Relaxed structures from a DFT study of Hf(OiPr)4 adsorbed on Ru(0001), with a quarter layer of O in hcp hollows (2×2)

They can include metastable forms and reference structures, such as a clean host or a free molecule. Learned potentials proposed many of the starting structures, and made any amorphous part.

A slab (C12H28HfO11Ru112), relaxed in r2SCAN+rVV10 with the first 56 atoms held:
164
Lattice="14.2712 0 0 -7.1356 12.3592 0 0 0 31" pbc="T T F"
Ru 4.077 0.589 5
Ru 11.213 0.589 5
Ru -0.51 1.471 5
Ru 6.626 1.471 5
Ru 2.039 2.354 5
Ru 9.174 2.354 5
Ru 4.587 3.237 5
Ru 11.723 3.237 5
Ru 0 4.12 5
Ru 7.136 4.12 5
Ru 2.548 5.003 5
Ru 9.684 5.003 5
Ru -2.039 5.885 5
Ru 5.097 5.885 5
Ru 0.51 6.768 5
Ru 7.645 6.768 5
Ru -4.077 7.651 5
Ru 3.058 7.651 5
Ru -1.529 8.534 5
Ru 5.607 8.534 5
Ru 1.019 9.416 5
Ru 8.155 9.416 5
Ru -3.568 10.299 5
Ru 3.568 10.299 5
Ru -1.019 11.182 5
Ru 6.116 11.182 5
Ru -5.606 12.065 5
Ru 1.529 12.065 5
Ru 5.606 0.294 7.126
Ru 12.742 0.294 7.126
Ru 1.019 1.177 7.126
Ru 8.155 1.177 7.126
Ru 3.568 2.06 7.126
Ru 10.703 2.06 7.126
Ru -1.019 2.943 7.126
Ru 6.116 2.943 7.126
Ru 1.529 3.825 7.126
Ru 8.665 3.825 7.126
Ru 4.077 4.708 7.126
Ru 11.213 4.708 7.126
Ru -0.51 5.591 7.126
Ru 6.626 5.591 7.126
Ru 2.039 6.474 7.126
Ru 9.174 6.474 7.126
Ru -2.549 7.357 7.126
Ru 4.587 7.357 7.126
Ru 0 8.239 7.126
Ru 7.136 8.239 7.126
Ru -4.587 9.122 7.126
Ru 2.548 9.122 7.126
Ru -2.039 10.005 7.126
Ru 5.097 10.005 7.126
Ru 0.51 10.888 7.126
Ru 7.645 10.888 7.126
Ru -4.077 11.771 7.126
Ru 3.058 11.771 7.126
Ru 4.075 0.589 9.219
Ru 9.174 2.355 9.22
Ru -0.001 4.116 9.217
Ru 5.098 5.881 9.217
Ru -4.075 7.648 9.222
Ru 1.028 9.391 9.186
Ru -1.029 11.199 9.245
Ru 6.115 11.178 9.221
Ru 1.525 12.086 9.246
Ru 11.222 0.594 9.292
Ru 6.632 1.447 9.279
Ru -0.539 1.475 9.281
Ru 2.053 2.376 9.279
Ru 4.555 3.245 9.28
Ru 11.733 3.207 9.281
Ru 7.151 4.14 9.281
Ru 2.557 4.976 9.279
Ru 9.654 5.009 9.277
Ru -2.019 5.905 9.284
Ru 7.653 6.739 9.277
Ru 0.481 6.768 9.277
Ru 3.078 7.667 9.276
Ru -1.527 8.511 9.284
Ru 5.577 8.538 9.282
Ru 8.175 9.437 9.278
Ru -3.579 10.296 9.291
Ru 3.576 10.279 9.282
Ru -5.599 12.035 9.277
Ru 0.496 10.929 11.214
Ru 5.695 0.278 11.349
Ru 1.017 1.174 11.276
Ru 6.111 2.942 11.299
Ru 11.212 4.707 11.277
Ru 2.034 6.477 11.277
Ru 7.135 8.239 11.275
Ru 12.721 0.376 11.37
Ru 8.097 1.114 11.352
Ru 10.799 2.047 11.369
Ru 3.523 2.15 11.362
Ru -1.082 2.873 11.373
Ru 1.617 3.81 11.375
Ru 8.642 3.918 11.365
Ru 4.013 4.648 11.37
Ru 6.717 5.582 11.369
Ru -0.535 5.677 11.377
Ru 9.112 6.401 11.369
Ru -2.457 7.331 11.375
Ru 4.553 7.44 11.376
Ru -0.047 8.17 11.37
Ru 2.634 9.093 11.369
Ru -4.62 9.198 11.369
Ru 5.046 9.931 11.37
Ru -1.978 10.02 11.352
Ru 7.751 10.868 11.369
Ru -4.141 11.707 11.362
Ru 3.006 11.742 11.352
O 4.079 0.593 12.486
O 9.17 2.354 12.493
O -0.005 4.119 12.505
O 5.098 5.886 12.507
O -4.083 7.639 12.497
O 6.135 11.173 12.493
O 1.007 9.465 12.596
H 6.583 2.923 13.291
O -1.5 10.343 13.453
O 2.501 11.653 13.451
H 11.492 0.094 13.788
H -3.484 9.96 13.792
H 5.09 2.205 14.046
Hf 0.465 11.115 13.988
H -2.103 7.875 14.111
H 4.445 9.975 14.085
C 6.041 2.698 14.243
C -2.553 9.97 14.376
C 3.584 11.934 14.37
O 7.084 0.541 14.501
H 5.866 3.668 14.712
C -2.3 8.58 14.922
C 4.154 10.638 14.903
H 9.883 1.444 15.023
H 0.814 7.603 14.951
H -2.865 12 15.017
C 6.954 1.813 15.081
H 7.949 2.275 15.109
H 2.462 8.091 15.363
C 10.25 0.516 15.462
H -3.173 8.223 15.471
H 3.407 10.127 15.509
H 5.039 10.831 15.514
C -2.69 11.019 15.461
H -1.441 8.583 15.591
O 0.756 10.163 15.623
C 1.475 7.874 15.778
H 9.456 0.06 16.061
H 11.084 0.751 16.128
H -3.531 10.77 16.112
H -1.786 11.064 16.076
H 1.561 7.015 16.447
H 5.409 1.287 16.497
C 6.427 1.681 16.503
C 0.928 9.081 16.521
H -0.067 8.832 16.916
H 6.424 2.651 17.003
H 7.06 0.997 17.07
H 2.811 9.718 17.399
C 1.785 9.506 17.702
H 1.37 10.401 18.167
H 1.81 8.71 18.448

A slab (C12H28HfO11Ru112), relaxed in r2SCAN+rVV10 with the first 56 atoms held:
164
Lattice="14.2712 0 0 -7.1356 12.3592 0 0 0 31" pbc="T T F"
Ru 4.077 0.589 5
Ru 11.213 0.589 5
Ru -0.51 1.471 5
Ru 6.626 1.471 5
Ru 2.039 2.354 5
Ru 9.174 2.354 5
Ru 4.587 3.237 5
Ru 11.723 3.237 5
Ru 0 4.12 5
Ru 7.136 4.12 5
Ru 2.548 5.003 5
Ru 9.684 5.003 5
Ru -2.039 5.885 5
Ru 5.097 5.885 5
Ru 0.51 6.768 5
Ru 7.645 6.768 5
Ru -4.077 7.651 5
Ru 3.058 7.651 5
Ru -1.529 8.534 5
Ru 5.607 8.534 5
Ru 1.019 9.416 5
Ru 8.155 9.416 5
Ru -3.568 10.299 5
Ru 3.568 10.299 5
Ru -1.019 11.182 5
Ru 6.116 11.182 5
Ru -5.606 12.065 5
Ru 1.529 12.065 5
Ru 5.606 0.294 7.126
Ru 12.742 0.294 7.126
Ru 1.019 1.177 7.126
Ru 8.155 1.177 7.126
Ru 3.568 2.06 7.126
Ru 10.703 2.06 7.126
Ru -1.019 2.943 7.126
Ru 6.116 2.943 7.126
Ru 1.529 3.825 7.126
Ru 8.665 3.825 7.126
Ru 4.077 4.708 7.126
Ru 11.213 4.708 7.126
Ru -0.51 5.591 7.126
Ru 6.626 5.591 7.126
Ru 2.039 6.474 7.126
Ru 9.174 6.474 7.126
Ru -2.549 7.357 7.126
Ru 4.587 7.357 7.126
Ru 0 8.239 7.126
Ru 7.136 8.239 7.126
Ru -4.587 9.122 7.126
Ru 2.548 9.122 7.126
Ru -2.039 10.005 7.126
Ru 5.097 10.005 7.126
Ru 0.51 10.888 7.126
Ru 7.645 10.888 7.126
Ru -4.077 11.771 7.126
Ru 3.058 11.771 7.126
Ru 4.076 0.582 9.218
Ru 9.175 2.353 9.221
Ru 4.574 3.219 9.243
Ru -0.004 4.116 9.22
Ru 2.53 4.991 9.246
Ru 5.113 5.902 9.186
Ru -4.077 7.649 9.217
Ru 1.021 9.412 9.222
Ru 6.116 11.178 9.219
Ru 11.231 0.604 9.277
Ru -0.538 1.471 9.281
Ru 6.633 1.459 9.286
Ru 2.05 2.366 9.277
Ru 11.73 3.204 9.275
Ru 7.149 4.131 9.282
Ru 9.655 5.009 9.284
Ru -2.024 5.906 9.277
Ru 7.657 6.741 9.278
Ru 0.501 6.773 9.296
Ru 3.067 7.659 9.292
Ru -1.52 8.506 9.277
Ru 5.579 8.539 9.28
Ru 8.169 9.435 9.28
Ru -3.599 10.3 9.279
Ru 3.577 10.266 9.284
Ru -1.002 11.201 9.276
Ru -5.601 12.035 9.285
Ru 1.5 12.072 9.278
Ru 4.048 4.673 11.211
Ru 1.02 1.179 11.299
Ru 3.533 2.137 11.343
Ru 6.078 2.976 11.346
Ru 1.62 3.802 11.342
Ru 11.211 4.704 11.275
Ru 7.13 8.232 11.279
Ru -2.041 10.003 11.274
Ru 3.056 11.765 11.276
Ru 5.698 0.268 11.361
Ru 12.71 0.369 11.373
Ru 8.106 1.109 11.366
Ru 10.803 2.038 11.37
Ru -1.087 2.866 11.364
Ru 8.643 3.912 11.372
Ru 6.712 5.58 11.373
Ru -0.55 5.674 11.36
Ru 2.076 6.44 11.379
Ru 9.112 6.406 11.376
Ru -2.454 7.336 11.369
Ru 4.57 7.426 11.379
Ru -0.062 8.182 11.366
Ru 2.644 9.107 11.377
Ru -4.617 9.201 11.374
Ru 5.04 9.927 11.378
Ru 7.735 10.864 11.377
Ru 0.476 10.985 11.364
Ru -4.139 11.692 11.369
O 4.08 0.586 12.482
O 9.191 2.355 12.495
O 0.002 4.11 12.472
O -4.076 7.643 12.504
O 1.014 9.439 12.491
O 6.112 11.171 12.51
O 5.059 5.815 12.602
O 5.649 3.193 13.446
H 1.343 1.788 13.497
O 2.445 5.894 13.49
H 7.086 1.773 13.784
H 0.111 7.423 13.905
Hf 3.957 4.414 13.972
H 8.025 4.077 14.156
H 2.309 8.587 14.178
C 6.542 2.522 14.374
O 2.714 2.997 14.422
H -0.075 5.731 14.401
C 1.691 2.049 14.545
H 3.004 0.337 14.597
C 0.412 6.675 14.645
C 1.918 6.528 14.682
H 0.17 3.553 14.793
H 3.701 7.733 14.864
C 2.619 7.852 14.923
H 5.058 1.084 14.972
C 7.529 3.513 14.95
H 1.381 0.041 15.238
C 2.193 0.768 15.182
H -0.323 1.931 15.301
C 0.506 2.642 15.283
H 5.848 7.459 15.336
C 5.739 1.796 15.434
H 8.297 2.991 15.524
H 2.159 5.843 15.51
H 7.014 4.216 15.604
O 4.587 5.165 15.611
H 0.051 7.014 15.619
H 2.361 8.245 15.91
H 5.16 2.498 16.041
H 7.013 6.338 16.046
H 6.417 1.255 16.099
H 2.553 0.973 16.194
C 6.11 6.916 16.247
H 0.795 2.871 16.312
C 4.97 6.007 16.68
H 4.098 6.627 16.928
H 6.334 7.643 17.03
H 6.193 4.539 17.691
C 5.321 5.163 17.894
H 4.486 4.514 18.16
H 5.549 5.803 18.748

A slab (C12H28HfO11Ru112), relaxed in r2SCAN+rVV10 with the first 56 atoms held:
164
Lattice="14.2712 0 0 -7.1356 12.3592 0 0 0 31" pbc="T T F"
Ru 4.077 0.589 5
Ru 11.213 0.589 5
Ru -0.51 1.471 5
Ru 6.626 1.471 5
Ru 2.039 2.354 5
Ru 9.174 2.354 5
Ru 4.587 3.237 5
Ru 11.723 3.237 5
Ru 0 4.12 5
Ru 7.136 4.12 5
Ru 2.548 5.003 5
Ru 9.684 5.003 5
Ru -2.039 5.885 5
Ru 5.097 5.885 5
Ru 0.51 6.768 5
Ru 7.645 6.768 5
Ru -4.077 7.651 5
Ru 3.058 7.651 5
Ru -1.529 8.534 5
Ru 5.607 8.534 5
Ru 1.019 9.416 5
Ru 8.155 9.416 5
Ru -3.568 10.299 5
Ru 3.568 10.299 5
Ru -1.019 11.182 5
Ru 6.116 11.182 5
Ru -5.606 12.065 5
Ru 1.529 12.065 5
Ru 5.606 0.294 7.126
Ru 12.742 0.294 7.126
Ru 1.019 1.177 7.126
Ru 8.155 1.177 7.126
Ru 3.568 2.06 7.126
Ru 10.703 2.06 7.126
Ru -1.019 2.943 7.126
Ru 6.116 2.943 7.126
Ru 1.529 3.825 7.126
Ru 8.665 3.825 7.126
Ru 4.077 4.708 7.126
Ru 11.213 4.708 7.126
Ru -0.51 5.591 7.126
Ru 6.626 5.591 7.126
Ru 2.039 6.474 7.126
Ru 9.174 6.474 7.126
Ru -2.549 7.357 7.126
Ru 4.587 7.357 7.126
Ru 0 8.239 7.126
Ru 7.136 8.239 7.126
Ru -4.587 9.122 7.126
Ru 2.548 9.122 7.126
Ru -2.039 10.005 7.126
Ru 5.097 10.005 7.126
Ru 0.51 10.888 7.126
Ru 7.645 10.888 7.126
Ru -4.077 11.771 7.126
Ru 3.058 11.771 7.126
Ru 4.069 0.574 9.244
Ru 9.176 2.35 9.216
Ru -0.002 4.116 9.217
Ru 5.097 5.886 9.215
Ru -4.081 7.654 9.225
Ru 1.02 9.414 9.216
Ru 8.176 9.425 9.234
Ru 6.109 11.177 9.209
Ru 11.227 0.611 9.27
Ru 6.643 1.444 9.27
Ru -0.527 1.474 9.278
Ru 2.044 2.361 9.282
Ru 4.559 3.246 9.27
Ru 11.73 3.207 9.28
Ru 7.152 4.137 9.276
Ru 2.557 4.976 9.273
Ru 9.656 5.005 9.276
Ru -2.023 5.908 9.271
Ru 7.654 6.729 9.265
Ru 0.481 6.777 9.274
Ru 3.075 7.673 9.281
Ru -1.52 8.506 9.276
Ru 5.569 8.542 9.264
Ru -3.598 10.314 9.295
Ru 3.576 10.271 9.272
Ru -0.998 11.202 9.274
Ru -5.584 12.053 9.282
Ru 1.508 12.069 9.275
Ru 5.727 0.293 11.348
Ru 1.001 1.167 11.349
Ru 3.556 2.16 11.348
Ru 6.117 2.94 11.268
Ru 11.209 4.706 11.271
Ru 2.038 6.474 11.271
Ru 7.12 8.227 11.266
Ru -4.637 9.163 11.336
Ru -2.032 10.002 11.297
Ru 7.663 10.846 11.265
Ru 3.07 11.765 11.271
Ru 12.716 0.361 11.368
Ru 8.107 1.109 11.371
Ru 10.799 2.035 11.376
Ru -1.092 2.878 11.361
Ru 1.62 3.823 11.359
Ru 8.637 3.905 11.37
Ru 4.017 4.64 11.363
Ru 6.716 5.56 11.364
Ru -0.547 5.691 11.355
Ru 9.115 6.39 11.363
Ru -2.456 7.328 11.362
Ru 4.551 7.444 11.366
Ru -0.047 8.169 11.36
Ru 2.646 9.108 11.38
Ru 5.055 9.968 11.381
Ru 0.496 10.97 11.361
Ru -4.137 11.669 11.506
O 4.153 0.66 12.48
O 9.184 2.353 12.504
O -0.034 4.145 12.465
O 5.094 5.885 12.494
O -4.075 7.642 12.503
O 1.027 9.412 12.507
O 6.197 11.232 12.713
H 6.985 8.05 13.178
H -2.113 9.509 13.19
O 0.951 1.067 13.46
H 1.633 2.993 13.625
O -4.452 11.124 13.739
H -1.833 11.213 13.852
C -2.213 10.214 14.061
Hf -6.472 11.404 14.092
C 1.294 2.195 14.301
C 7.014 8.258 14.33
H 4.977 8.972 14.308
H -0.787 2.768 14.397
H 5.127 7.22 14.545
H 8.892 7.209 14.513
H -4.074 9.236 14.472
O 7.554 9.494 14.53
C -3.647 10.244 14.545
H 3.305 1.482 14.629
H 7.46 6.171 14.653
C 5.568 8.188 14.786
H -1.554 9.738 14.791
C 7.876 7.149 14.903
C 0.076 2.688 15.059
C 2.461 1.858 15.209
H 0.277 3.68 15.469
H 11.859 0.309 15.748
H 2.774 2.761 15.739
O 7.264 11.996 15.84
H -0.166 2.009 15.876
H 5.534 8.335 15.869
H 4.815 10.902 15.863
H 2.171 1.112 15.952
H 7.905 7.254 15.991
C -3.701 10.705 15.994
H -3.236 11.687 16.101
H -4.732 10.765 16.349
C 4.946 11.834 16.418
H -3.172 9.993 16.63
C 6.371 11.936 16.934
H 4.227 11.85 17.239
H 6.715 9.841 17.278
H 13.616 0.516 17.495
C 6.753 10.777 17.839
H 7.766 10.907 18.221
H 6.069 10.708 18.688

A slab (C12H28HfO11Ru112), relaxed in r2SCAN+rVV10 with the first 56 atoms held:
164
Lattice="14.2712 0 0 -7.1356 12.3592 0 0 0 31" pbc="T T F"
Ru 4.077 0.589 5
Ru 11.213 0.589 5
Ru -0.51 1.471 5
Ru 6.626 1.471 5
Ru 2.039 2.354 5
Ru 9.174 2.354 5
Ru 4.587 3.237 5
Ru 11.723 3.237 5
Ru 0 4.12 5
Ru 7.136 4.12 5
Ru 2.548 5.003 5
Ru 9.684 5.003 5
Ru -2.039 5.885 5
Ru 5.097 5.885 5
Ru 0.51 6.768 5
Ru 7.645 6.768 5
Ru -4.077 7.651 5
Ru 3.058 7.651 5
Ru -1.529 8.534 5
Ru 5.607 8.534 5
Ru 1.019 9.416 5
Ru 8.155 9.416 5
Ru -3.568 10.299 5
Ru 3.568 10.299 5
Ru -1.019 11.182 5
Ru 6.116 11.182 5
Ru -5.606 12.065 5
Ru 1.529 12.065 5
Ru 5.606 0.294 7.126
Ru 12.742 0.294 7.126
Ru 1.019 1.177 7.126
Ru 8.155 1.177 7.126
Ru 3.568 2.06 7.126
Ru 10.703 2.06 7.126
Ru -1.019 2.943 7.126
Ru 6.116 2.943 7.126
Ru 1.529 3.825 7.126
Ru 8.665 3.825 7.126
Ru 4.077 4.708 7.126
Ru 11.213 4.708 7.126
Ru -0.51 5.591 7.126
Ru 6.626 5.591 7.126
Ru 2.039 6.474 7.126
Ru 9.174 6.474 7.126
Ru -2.549 7.357 7.126
Ru 4.587 7.357 7.126
Ru 0 8.239 7.126
Ru 7.136 8.239 7.126
Ru -4.587 9.122 7.126
Ru 2.548 9.122 7.126
Ru -2.039 10.005 7.126
Ru 5.097 10.005 7.126
Ru 0.51 10.888 7.126
Ru 7.645 10.888 7.126
Ru -4.077 11.771 7.126
Ru 3.058 11.771 7.126
Ru 4.077 0.586 9.217
Ru 9.175 2.349 9.218
Ru 0.001 4.118 9.218
Ru 5.096 5.884 9.219
Ru -4.08 7.648 9.218
Ru 1.021 9.413 9.219
Ru 6.115 11.178 9.219
Ru 11.234 0.61 9.274
Ru 6.634 1.441 9.276
Ru -0.539 1.476 9.277
Ru 2.057 2.374 9.277
Ru 4.557 3.241 9.277
Ru 11.732 3.207 9.276
Ru 7.154 4.139 9.276
Ru 2.559 4.969 9.274
Ru 9.655 5.007 9.277
Ru -2.022 5.905 9.276
Ru 7.655 6.734 9.274
Ru 0.477 6.774 9.274
Ru 3.078 7.674 9.285
Ru -1.521 8.503 9.276
Ru 5.574 8.539 9.285
Ru 8.175 9.439 9.273
Ru -3.597 10.305 9.277
Ru 3.578 10.266 9.285
Ru -1.002 11.203 9.276
Ru -5.597 12.034 9.276
Ru 1.497 12.07 9.275
Ru 1.018 1.175 11.271
Ru 6.114 2.939 11.271
Ru 11.211 4.705 11.271
Ru 2.031 6.465 11.284
Ru 7.144 8.235 11.284
Ru -2.041 10.003 11.271
Ru 3.053 11.776 11.284
Ru 5.699 0.275 11.374
Ru 12.721 0.38 11.366
Ru 8.09 1.114 11.364
Ru 10.797 2.05 11.366
Ru 3.538 2.142 11.373
Ru -1.078 2.873 11.373
Ru 1.62 3.797 11.365
Ru 8.635 3.909 11.372
Ru 4.025 4.634 11.366
Ru 6.716 5.562 11.367
Ru -0.548 5.67 11.364
Ru 9.123 6.398 11.364
Ru -2.455 7.337 11.374
Ru 4.558 7.439 11.376
Ru -0.066 8.177 11.365
Ru 2.641 9.103 11.378
Ru -4.609 9.208 11.363
Ru 5.039 9.936 11.376
Ru 7.74 10.877 11.367
Ru 0.471 10.968 11.365
Ru -4.136 11.702 11.373
O 4.078 0.586 12.506
O 9.175 2.349 12.508
O 0.003 4.118 12.507
O 5.099 5.879 12.509
O -4.078 7.649 12.506
O 1.016 9.414 12.508
O 6.119 11.182 12.509
H 1.942 6.367 13.232
H 7.294 8.208 13.221
H 2.992 11.901 13.23
C 1.979 6.422 14.384
C 7.216 8.223 14.376
C 3.014 11.825 14.383
H 12.131 0.303 14.47
H 8.366 0.675 14.505
H 10.826 1.51 14.518
H 1.829 4.274 14.512
H 3.495 4.896 14.476
H -0.131 5.98 14.482
H 6.964 6.086 14.455
H 8.659 6.624 14.504
H 0.259 7.716 14.455
H -5.12 9.171 14.503
H 7.778 10.301 14.454
H 0.931 11.282 14.46
O 2.851 7.431 14.715
O 5.908 8.476 14.696
O 3.439 10.56 14.702
C 0.568 6.74 14.835
C 7.645 6.847 14.841
C 8.127 9.342 14.84
C 1.59 12.062 14.845
C 11.133 0.518 14.854
C 2.487 5.075 14.854
Hf 4.083 8.82 15.214
H 11.165 0.508 15.947
H 2.515 5.069 15.947
H 0.541 6.763 15.928
H 7.62 6.821 15.934
H 8.114 9.376 15.933
H 1.565 12.037 15.938
O 4.1 8.813 17.125
H 1.604 9.596 17.703
H 2.174 7.117 17.871
H 2.783 10.8 18.25
C 3.467 8.758 18.384
H 3.736 6.623 18.543
C 2.372 9.81 18.451
C 2.932 7.356 18.621
H 4.229 8.984 19.142
H 1.901 9.823 19.436
H 2.478 7.273 19.611

The free adsorbate (C12H28HfO4), relaxed in r2SCAN+rVV10:
45
C12H28HfO4
Hf -0.024 0.084 -0.288
C 1.067 -3.224 1.443
C 0.517 -2.007 2.168
C 1.571 -1.328 3.026
O 0.006 -1.09 1.233
H 1.435 -3.97 2.15
H 1.893 -2.924 0.792
H 0.292 -3.683 0.827
H -0.317 -2.322 2.811
H 2.412 -1.016 2.402
H 1.945 -2.005 3.797
H 1.155 -0.444 3.512
C 3.384 1.516 -1.361
C 2.907 0.134 -1.777
C 3.838 -0.964 -1.29
O 1.613 -0.096 -1.279
H 2.685 2.28 -1.704
H 4.369 1.732 -1.778
H 3.447 1.575 -0.271
H 2.854 0.091 -2.874
H 3.46 -1.943 -1.587
H 3.907 -0.936 -0.2
H 4.84 -0.837 -1.704
C -1.487 3.76 -0.465
C -0.801 3.109 0.725
C -1.766 2.859 1.873
O -0.215 1.895 0.328
H -2.287 3.111 -0.831
H -0.775 3.918 -1.276
H -1.919 4.723 -0.189
H 0.006 3.767 1.075
H -2.583 2.216 1.537
H -1.254 2.364 2.699
H -2.191 3.796 2.238
C -3.894 -0.292 -1.298
C -2.684 -1.056 -1.81
C -2.66 -2.491 -1.306
O -1.508 -0.394 -1.416
H -3.871 0.738 -1.655
H -3.89 -0.28 -0.205
H -4.822 -0.757 -1.635
H -2.708 -1.065 -2.908
H -1.781 -3.013 -1.688
H -3.552 -3.034 -1.625
H -2.619 -2.499 -0.214

A slab (C12H28HfO11Ru112), relaxed in rev-vdW-DF2 with the first 56 atoms held:
164
Lattice="14.3468 0 0 -7.1734 12.4247 0 0 0 31.1643" pbc="T T F"
Ru 4.099 0.592 5.027
Ru 11.272 0.592 5.027
Ru -0.513 1.479 5.027
Ru 6.661 1.479 5.027
Ru 2.05 2.366 5.027
Ru 9.223 2.366 5.027
Ru 4.611 3.254 5.027
Ru 11.785 3.254 5.027
Ru 0 4.142 5.027
Ru 7.174 4.142 5.027
Ru 2.562 5.029 5.027
Ru 9.735 5.029 5.027
Ru -2.05 5.916 5.027
Ru 5.124 5.916 5.027
Ru 0.513 6.804 5.027
Ru 7.686 6.804 5.027
Ru -4.099 7.692 5.027
Ru 3.074 7.692 5.027
Ru -1.537 8.579 5.027
Ru 5.637 8.579 5.027
Ru 1.024 9.466 5.027
Ru 8.198 9.466 5.027
Ru -3.587 10.354 5.027
Ru 3.587 10.354 5.027
Ru -1.024 11.241 5.027
Ru 6.148 11.241 5.027
Ru -5.636 12.129 5.027
Ru 1.537 12.129 5.027
Ru 5.636 0.296 7.164
Ru 12.809 0.296 7.164
Ru 1.024 1.183 7.164
Ru 8.198 1.183 7.164
Ru 3.587 2.071 7.164
Ru 10.76 2.071 7.164
Ru -1.024 2.959 7.164
Ru 6.148 2.959 7.164
Ru 1.537 3.845 7.164
Ru 8.711 3.845 7.164
Ru 4.099 4.733 7.164
Ru 11.272 4.733 7.164
Ru -0.513 5.621 7.164
Ru 6.661 5.621 7.164
Ru 2.05 6.508 7.164
Ru 9.223 6.508 7.164
Ru -2.562 7.396 7.164
Ru 4.611 7.396 7.164
Ru 0 8.283 7.164
Ru 7.174 8.283 7.164
Ru -4.611 9.17 7.164
Ru 2.561 9.17 7.164
Ru -2.05 10.058 7.164
Ru 5.124 10.058 7.164
Ru 0.513 10.946 7.164
Ru 7.686 10.946 7.164
Ru -4.099 11.833 7.164
Ru 3.074 11.833 7.164
Ru 1.033 9.441 9.237
Ru 4.096 0.593 9.269
Ru 11.28 0.595 9.341
Ru -0.541 1.482 9.328
Ru 6.668 1.456 9.325
Ru 2.062 2.388 9.325
Ru 9.224 2.369 9.27
Ru 11.794 3.225 9.327
Ru 4.58 3.262 9.326
Ru -0.001 4.138 9.269
Ru 7.189 4.162 9.327
Ru 2.569 5.005 9.325
Ru 9.706 5.035 9.324
Ru -2.031 5.936 9.33
Ru 5.125 5.913 9.268
Ru 0.484 6.804 9.323
Ru 7.692 6.777 9.323
Ru -4.097 7.69 9.273
Ru 3.094 7.706 9.322
Ru -1.537 8.56 9.332
Ru 5.608 8.583 9.328
Ru 8.219 9.486 9.325
Ru 3.594 10.337 9.33
Ru -3.595 10.351 9.341
Ru 6.147 11.238 9.272
Ru -1.035 11.258 9.295
Ru -5.628 12.102 9.324
Ru 1.534 12.15 9.297
Ru 1.022 1.182 11.337
Ru 11.27 4.733 11.338
Ru 2.045 6.511 11.337
Ru 7.173 8.283 11.336
Ru 0.5 10.984 11.278
Ru 5.725 0.285 11.409
Ru 12.789 0.377 11.429
Ru 8.139 1.126 11.412
Ru 10.852 2.059 11.429
Ru 3.545 2.16 11.422
Ru -1.086 2.891 11.431
Ru 6.142 2.96 11.351
Ru 1.623 3.83 11.434
Ru 8.686 3.934 11.426
Ru 4.036 4.675 11.428
Ru 6.749 5.611 11.429
Ru -0.538 5.704 11.436
Ru 9.162 6.438 11.428
Ru -2.473 7.37 11.433
Ru 4.578 7.477 11.434
Ru -0.044 8.217 11.426
Ru 2.642 9.14 11.425
Ru -4.644 9.246 11.428
Ru 5.076 9.985 11.426
Ru -1.988 10.075 11.423
Ru 7.789 10.927 11.427
Ru -4.16 11.775 11.421
Ru 3.02 11.805 11.424
O 4.102 0.601 12.554
O 9.219 2.367 12.563
O -0.005 4.141 12.572
O 5.125 5.918 12.574
O -4.104 7.681 12.562
O 6.168 11.232 12.557
O 1.013 9.509 12.66
H 6.412 2.813 13.432
O -1.516 10.411 13.534
O 2.524 11.701 13.53
H 11.578 0.051 13.861
H -3.529 10.107 13.85
H 4.448 9.975 14.141
Hf 0.47 11.17 14.072
H -2.197 7.974 14.249
H 5.056 2.158 14.428
C 6.035 2.654 14.478
C -2.602 10.098 14.457
C 3.626 11.96 14.452
O 7.154 0.52 14.652
H 5.929 3.654 14.921
H 0.804 7.61 14.963
C -2.414 8.706 15.041
C 4.187 10.648 14.972
H 9.995 1.423 15.137
H 8.05 2.295 15.116
H -2.864 12.162 15.057
C 7.062 1.808 15.222
H 2.465 8.076 15.409
C -2.726 11.176 15.522
C 10.358 0.476 15.561
H -3.334 8.385 15.554
H 3.448 10.143 15.605
H 5.1 10.829 15.56
O 0.759 10.173 15.691
C 1.462 7.863 15.809
H -1.589 8.696 15.764
H 9.564 0.025 16.177
H 11.214 0.696 16.217
H -3.597 10.962 16.161
H -1.831 11.204 16.164
H 1.53 6.985 16.469
C 0.915 9.065 16.571
C 6.717 1.694 16.706
H 5.715 1.26 16.837
H -0.094 8.812 16.951
H 7.447 1.047 17.215
H 6.736 2.684 17.183
H 2.801 9.671 17.491
C 1.761 9.462 17.777
H 1.344 10.359 18.256
H 1.767 8.646 18.515
